Relaxed structures from a DFT study of the aqueous equilibrium [Sb(C2H3O2)(OH)2(H2O)] ⇌ [Sb(C2H3O2)(OH)3]⁻ + H⁺; ligand, in any protonation state: acetate

They can include metastable forms and fragments. Learned potentials proposed many of the starting structures.

A dissolved species (2 C, 5 H, 4 O and 1 Sb atoms, singlet), relaxed in B3LYP-D4 in a continuum of water:
12
pbc="F F F"
Sb 0.985 0.167 1.813
O -0.265 -0.452 0.214
C -0.723 0.553 -0.495
C -1.681 0.179 -1.592
O -0.382 1.716 -0.255
H -2.594 -0.239 -1.139
H -1.937 1.055 -2.2
H -1.237 -0.607 -2.221
O 1.47 -1.755 2.066
O 2.581 0.293 0.617
H 2.731 1.209 0.327
H 1.052 -2.12 2.864

A dissolved species (2 C, 7 H, 5 O and 1 Sb atoms, singlet), relaxed in B3LYP-D4 in a continuum of water:
15
pbc="F F F"
Sb -2.013 -0.802 0.728
O 0.406 0.684 0.977
C 1.368 0.584 0.213
C 2.609 1.419 0.329
O 1.391 -0.282 -0.782
H 2.814 1.913 -0.633
H 3.465 0.761 0.551
H 2.499 2.166 1.124
O -0.813 -1.629 -0.728
O -2.265 0.814 -0.431
O -3.684 -1.521 -0.16
H 0.534 -0.841 -0.792
H -0.625 -2.566 -0.544
H -1.542 1.446 -0.28
H -4.143 -2.145 0.427

A dissolved species (2 C, 5 H, 4 O and 1 Sb atoms, singlet), relaxed in B3LYP-D4 in a continuum of water:
12
pbc="F F F"
Sb 0.946 0.148 1.92
O -0.34 -0.439 0.338
C -0.757 0.588 -0.366
C -1.708 0.259 -1.482
O -0.375 1.735 -0.107
H -2.599 -0.238 -1.066
H -2.001 1.166 -2.023
H -1.226 -0.453 -2.17
O 1.261 -1.782 2.316
O 2.528 0.2 0.69
H 2.737 1.109 0.416
H 1.534 -2.294 1.535

A dissolved species (2 C, 5 H, 4 O and 1 Sb atoms, singlet), relaxed in B3LYP-D4 in a continuum of water:
12
pbc="F F F"
Sb -0.832 -0.864 1.747
O -1.74 0.435 -0.781
C -0.535 0.692 -0.709
C 0.203 1.512 -1.731
O 0.207 0.251 0.283
H 0.994 0.896 -2.184
H 0.693 2.363 -1.234
H -0.482 1.872 -2.508
O -0.701 -2.547 0.684
O 0.954 -1.181 2.602
H 1.033 -0.699 3.443
H 0.207 -2.73 0.387

A dissolved species (2 C, 7 H, 5 O and 1 Sb atoms, singlet), relaxed in B3LYP-D4 in a continuum of water:
15
pbc="F F F"
Sb 0.506 -0.52 1.815
O 1.256 0.258 -1.397
C 0.209 0.783 -0.998
C -0.576 1.751 -1.844
O -0.318 0.557 0.179
H -1.609 1.386 -1.954
H -0.625 2.723 -1.329
H -0.113 1.872 -2.831
O 1.967 -2.039 -0.096
O -0.984 0.276 2.919
O -0.655 -2.107 1.464
H -1.569 -1.95 1.758
H 1.802 -1.283 -0.707
H -0.676 1.042 3.433
H 1.386 -2.748 -0.414

A dissolved species (2 C, 7 H, 5 O and 1 Sb atoms, singlet), relaxed in B3LYP-D4 in a continuum of water:
15
pbc="F F F"
Sb 0.604 -0.447 1.862
O 1.382 0.307 -1.357
C 0.305 0.788 -0.985
C -0.502 1.719 -1.852
O -0.238 0.545 0.182
H -1.516 1.312 -1.982
H -0.601 2.691 -1.343
H -0.022 1.856 -2.829
O 1.911 -1.989 0.007
O -0.737 0.563 2.985
O -0.604 -2.029 1.609
H -1.48 -1.871 2.001
H 1.842 -1.25 -0.642
H -1.653 0.476 2.67
H 1.308 -2.672 -0.325

A dissolved species (2 C, 7 H, 5 O and 1 Sb atoms, singlet), relaxed in B3LYP-D4 in a continuum of water:
15
pbc="F F F"
Sb -0.189 -0.167 -1.142
O -0.355 -0.473 0.979
C 0.722 -0.961 1.538
C 0.609 -1.235 3.014
O 1.755 -1.174 0.89
H 1.545 -1.647 3.409
H -0.218 -1.939 3.194
H 0.361 -0.298 3.538
O -1.973 0.704 -0.84
O -0.438 0.9 -3.539
O 0.747 1.582 -0.796
H -2.408 0.885 -1.69
H -1.146 0.467 -4.044
H -0.703 1.833 -3.491
H 1.691 1.523 -1.019

A dissolved species (2 C, 7 H, 5 O and 1 Sb atoms, singlet), relaxed in B3LYP-D4 in a continuum of water:
15
pbc="F F F"
Sb -1.052 0.452 0.228
O 0.265 -1.266 -1.853
C 1.154 -0.487 -1.484
C 2.543 -0.493 -2.069
O 0.952 0.399 -0.545
H 3.263 -0.752 -1.276
H 2.619 -1.217 -2.889
H 2.798 0.515 -2.427
O -0.198 1.77 1.476
O -2.995 0.879 1.956
O -0.598 -1.059 1.48
H -0.877 2.177 2.04
H -1.034 -1.884 1.21
H -2.982 0.184 2.635
H -3.858 0.782 1.519

A dissolved species (2 C, 7 H, 5 O and 1 Sb atoms, singlet), relaxed in B3LYP-D4 in a continuum of water:
15
pbc="F F F"
Sb -0.236 -0.223 -1.338
O -0.272 -0.468 0.809
C 0.844 -0.884 1.351
C 0.769 -1.159 2.831
O 1.876 -1.045 0.689
H 1.757 -1.413 3.232
H 0.073 -1.996 3.003
H 0.361 -0.281 3.353
O -2.164 0.326 -1.127
O -0.768 0.768 -3.615
O 0.538 1.624 -1.094
H -2.396 0.45 -0.192
H -0.988 1.713 -3.554
H 0.011 0.728 -4.194
H 0.595 1.861 -0.153

A dissolved species (2 C, 7 H, 5 O and 1 Sb atoms, singlet), relaxed in B3LYP-D4 in a continuum of water:
15
pbc="F F F"
Sb 0.503 -0.11 -1.785
O 1.02 1.934 0.338
C 0.137 1.208 0.805
C -0.451 1.398 2.177
O -0.356 0.196 0.13
H -0.059 2.308 2.646
H -1.548 1.447 2.108
H -0.199 0.523 2.797
O -0.812 -1.608 -2.051
O -0.823 1.165 -2.614
O 1.671 -1.94 -0.166
H -0.452 -2.454 -1.736
H -1.743 0.973 -2.366
H 2.089 -2.649 -0.68
H 1.023 -2.392 0.397

A dissolved species with 12 outer waters (2 C, 31 H, 17 O and 1 Sb atoms, singlet), relaxed in B3LYP-D4 in a continuum of water:
51
pbc="F F F"
Sb -0.13 1.487 -0.754
O 1.418 0.43 -2.967
C 2.322 0.916 -2.264
C 3.777 0.789 -2.618
O 2.043 1.536 -1.155
H 4.204 -0.018 -2.001
H 3.899 0.531 -3.677
H 4.318 1.715 -2.377
O 0.302 2.155 1.087
O -2.41 0.943 0.201
O 0.222 -0.423 -0.229
H -0.183 2.997 1.291
H -0.273 -0.699 0.583
H -2.312 0.487 1.053
H -2.812 0.264 -0.429
O 1.635 -1.475 3.015
H 1.753 -0.505 3.143
H 2.068 -1.632 2.143
O -4.383 -2.894 0.057
H -4.723 -2.603 0.916
H -3.457 -3.202 0.237
O 0.919 -2.066 -4.034
H 1.204 -1.166 -3.758
H 0.591 -1.957 -4.94
O -0.95 -2.152 -1.955
H -0.462 -1.513 -1.376
H -0.386 -2.235 -2.757
O -3.4 3.506 0.409
H -4.202 3.524 0.953
H -3.154 2.553 0.341
O 2.68 -1.5 0.41
H 1.83 -1.117 0.088
H 3.238 -0.707 0.569
O -3.358 -0.837 -1.511
H -2.537 -1.296 -1.809
H -3.827 -1.52 -0.975
O -1.109 4.451 1.567
H -1.256 4.608 2.513
H -1.991 4.176 1.211
O -1.744 -3.576 0.343
H -1.427 -3.237 -0.522
H -1.419 -2.912 0.992
O 3.887 1.021 0.922
H 3.347 1.163 1.731
H 3.31 1.348 0.201
O 1.988 1.275 2.961
H 2.008 1.903 3.698
H 1.321 1.63 2.311
O -0.876 -1.525 2.028
H -1.504 -1.102 2.632
H 0 -1.54 2.501

A dissolved species with 12 outer waters (2 C, 29 H, 16 O and 1 Sb atoms, singlet), relaxed in B3LYP-D4 in a continuum of water:
48
pbc="F F F"
Sb -1.895 1.378 0.753
O -2.928 1.278 -1.076
C -3.134 2.401 -1.72
C -3.875 2.25 -3.019
O -2.735 3.49 -1.29
H -4.809 1.693 -2.853
H -4.088 3.231 -3.462
H -3.255 1.657 -3.71
O -1.831 -0.595 0.602
O -0.128 1.58 -0.204
H 0.063 2.549 -0.33
H -1.583 -1.066 1.451
O -0.215 5.416 1.873
H 0.522 5.158 2.45
H -0.178 6.385 1.854
O -0.925 -1.779 -1.675
H -1.288 -1.399 -0.838
H -0.745 -0.979 -2.22
O 1.725 -2.03 -0.989
H 0.759 -2.011 -1.217
H 1.831 -1.288 -0.347
O 2.396 -0.498 -3.21
H 3.152 0.064 -2.981
H 2.273 -1.092 -2.43
O -0.77 -4.402 1.434
H 0.171 -4.38 1.112
H -1.31 -4.383 0.629
O -0.062 4.261 -0.649
H -0.095 4.698 0.233
H -0.998 4.143 -0.904
O -1.11 -2.001 2.756
H -0.201 -1.676 2.951
H -0.982 -2.879 2.321
O 2.905 -3.368 3.056
H 2.451 -2.494 3.139
H 3.85 -3.157 3.012
O 1.834 -4.263 0.656
H 2.272 -3.957 1.485
H 1.848 -3.479 0.056
O 1.467 -1.032 3.136
H 1.613 -0.407 3.862
H 1.654 -0.531 2.3
O -0.143 0.651 -2.841
H -0.125 1.016 -1.927
H 0.779 0.358 -3.014
O 1.92 0.128 0.738
H 2.735 0.643 0.641
H 1.186 0.715 0.408

A dissolved species with 12 outer waters (2 C, 33 H, 18 O and 1 Sb atoms, singlet), relaxed in B3LYP-D4 in a continuum of water:
54
pbc="F F F"
Sb -0.757 -0.075 0.156
O 0.927 -1.719 -1.665
C 1.539 -0.637 -1.644
C 2.816 -0.415 -2.407
O 1.097 0.373 -0.956
H 3.565 0.059 -1.757
H 3.199 -1.36 -2.809
H 2.61 0.279 -3.237
O -0.14 1.602 1.114
O -2.533 0.035 1.963
O 0.331 -1.146 1.523
H -0.546 1.67 1.993
H 0.09 -2.11 1.5
H -2.036 0.002 2.814
H -2.957 0.927 1.909
O -1.615 1.807 -1.722
H -1.271 2.644 -1.335
H -2.587 1.792 -1.544
O 0.284 -5.403 -0.466
H 1.074 -4.982 -0.902
H 0.587 -6.277 -0.18
O -4.258 1.619 -1.039
H -4.192 1.931 -0.104
H -4.858 2.243 -1.473
O -0.329 3.833 -0.324
H -0.233 3.055 0.288
H 0.494 3.795 -0.86
O -2.556 4.809 0.951
H -1.725 4.609 0.462
H -2.276 5.334 1.717
O -3.776 2.447 1.54
H -4.538 2.653 2.103
H -3.308 3.311 1.393
O 2.351 -4.078 -1.617
H 1.87 -3.23 -1.756
H 2.955 -3.882 -0.861
O 3.015 -1.039 1.392
H 3.318 -0.814 2.284
H 2.022 -1.052 1.45
O -0.361 -3.785 1.635
H -1.323 -3.855 1.736
H -0.139 -4.38 0.873
O -0.456 0.799 -3.996
H -0.894 1.197 -3.206
H -0.766 1.332 -4.742
O 3.969 -3.445 0.536
H 3.843 -4.082 1.255
H 3.617 -2.587 0.889
O 1.905 2.958 -1.717
H 1.681 2.046 -1.426
H 2.775 3.136 -1.331
O -0.62 -0.275 3.927
H -0.162 -0.652 3.132
H -0.72 -1.017 4.542

A dissolved species (2 C, 6 H, 5 O and 1 Sb atoms, charge -1, singlet), relaxed in B3LYP-D4 in a continuum of water:
14
pbc="F F F"
Sb 0.031 -1.631 -1.363
O 0.734 -0.08 0.536
C 0.528 1.174 0.634
C 1.099 1.87 1.857
O -0.128 1.845 -0.209
H 2.154 1.587 1.995
H 0.549 1.527 2.749
H 1.011 2.961 1.78
O -1.186 -2.667 -2.666
O -1.288 -2.143 0.103
O -0.985 -0.016 -1.996
H -0.76 -3.501 -2.922
H -1.037 -1.674 0.916
H -0.722 0.746 -1.415

A dissolved species (2 C, 6 H, 5 O and 1 Sb atoms, charge -1, singlet), relaxed in B3LYP-D4 in a continuum of water:
14
pbc="F F F"
Sb -0.727 1.589 0.978
O 1.677 -0.773 -0.442
C 0.656 -0.72 -1.181
C 0.62 -1.546 -2.454
O -0.356 0.017 -0.942
H 1.349 -2.367 -2.42
H -0.39 -1.941 -2.633
H 0.875 -0.887 -3.301
O 1.073 0.93 1.582
O -1.768 -0.061 1.577
O -0.847 2.354 2.905
H 1.407 0.3 0.89
H -2.036 0.066 2.503
H -1.534 3.039 2.938

A dissolved species (2 C, 6 H, 5 O and 1 Sb atoms, charge -1, singlet), relaxed in B3LYP-D4 in a continuum of water:
14
pbc="F F F"
Sb -0.764 -1.714 0.843
O 0.482 0.452 0.813
C 0.289 1.477 0.079
C 1.181 2.678 0.339
O -0.593 1.543 -0.819
H 1.029 3.465 -0.41
H 0.953 3.082 1.339
H 2.237 2.366 0.347
O -1.758 -0.904 -0.712
O -1.646 -3.522 0.357
O 0.911 -2.193 -0.225
H -1.754 -3.632 -0.603
H 0.852 -3.119 -0.512
H -1.419 0.021 -0.837

A dissolved species with 12 outer waters (2 C, 30 H, 17 O and 1 Sb atoms, charge -1, singlet), relaxed in B3LYP-D4 in a continuum of water:
50
pbc="F F F"
Sb 1.678 -1.13 -0.065
O 2.509 0.458 1.788
C 2.5 1.729 1.78
C 2.59 2.451 3.107
O 2.384 2.41 0.719
H 3.205 1.889 3.823
H 1.571 2.521 3.522
H 2.98 3.469 2.98
O 0.484 -2.019 -1.494
O -0.075 -0.963 0.911
O 1.515 0.621 -1.084
H 0.949 -2.236 -2.336
H -0.071 -0.448 1.743
H 1.913 1.346 -0.529
O -1.4 2.474 1.357
H -1.353 2.082 0.451
H -0.736 3.201 1.327
O -2.517 -1.979 0.458
H -1.632 -1.546 0.588
H -2.257 -2.874 0.153
O 1.397 -2.525 -4.078
H 0.644 -1.995 -4.426
H 1.202 -3.439 -4.335
O -1.062 1.566 -1.233
H -0.121 1.272 -1.172
H -1.507 0.756 -1.57
O 0.594 4.44 1.09
H 0.446 4.903 0.252
H 1.316 3.79 0.901
O -1.857 -0.93 -2.186
H -0.974 -1.314 -1.918
H -2.462 -1.28 -1.506
O 1.432 -0.684 4.077
H 0.55 -0.295 3.899
H 1.957 -0.343 3.318
O -0.693 -0.801 -4.681
H -1.219 -0.713 -5.49
H -1.334 -0.866 -3.939
O -3.196 -1.202 3.003
H -3.116 -1.933 3.634
H -3.024 -1.607 2.117
O -0.969 0.499 3.218
H -1.12 1.242 2.581
H -1.775 -0.064 3.169
O -1.047 -4.132 -0.659
H -0.456 -3.406 -0.99
H -1.414 -4.537 -1.458
O 1.427 0.941 -3.83
H 0.677 0.392 -4.132
H 1.465 0.805 -2.855
